Relaxed structures from a DFT study of gaseous Si(NCO)4; name: tetrakis(isocyanato)silane

They can include metastable forms and fragments. An ion may have rearranged or come apart. Learned potentials proposed many of the starting structures.

The neutral form of Si(NCO)4 (4 C, 4 N, 4 O and 1 Si atoms, singlet), relaxed in ωB97X-D3(BJ):
13
pbc="F F F"
Si -0.016 -0.027 0
O -2.7 -2.926 0.613
C -1.838 -2.149 0.517
N -0.929 -1.372 0.444
O 3.937 -0.221 0.611
C 2.788 -0.288 0.429
N 1.611 -0.393 0.242
O -1.093 2.697 2.734
C -0.779 1.996 1.857
N -0.457 1.305 0.935
O -0.067 0.576 -3.959
C -0.163 0.455 -2.804
N -0.294 0.347 -1.619

The cation of Si(NCO)4 (4 C, 4 N, 4 O and 1 Si atoms, charge +1, doublet), relaxed in ωB97X-D3(BJ):
13
pbc="F F F"
Si 0.045 0.094 0.109
O -3.195 -1.969 -0.699
C -2.172 -1.583 -0.351
N -1.059 -1.241 0.044
O 2.987 -0.12 2.726
C 2.185 -0.183 1.904
N 1.358 -0.283 1.022
O -1.092 3.691 1.243
C -0.891 2.637 0.829
N -0.718 1.526 0.372
O 1.357 -1.536 -3.213
C 0.873 -0.886 -2.4
N 0.322 -0.148 -1.586

The anion of Si(NCO)4 (4 C, 4 N, 4 O and 1 Si atoms, charge -1, doublet), relaxed in ωB97X-D3(BJ):
13
pbc="F F F"
Si 0.002 -0.119 0.102
O -3.138 -0.724 2.551
C -2.238 -0.698 1.789
N -1.343 -0.728 1.007
O 3.341 -2.023 1.271
C 2.305 -1.617 0.881
N 1.245 -1.266 0.474
O 0.712 3.613 -0.249
C 0.442 2.435 -0.361
N 0.4 1.424 0.487
O -0.747 0.251 -3.766
C -0.569 -0.066 -2.648
N -0.411 -0.483 -1.539
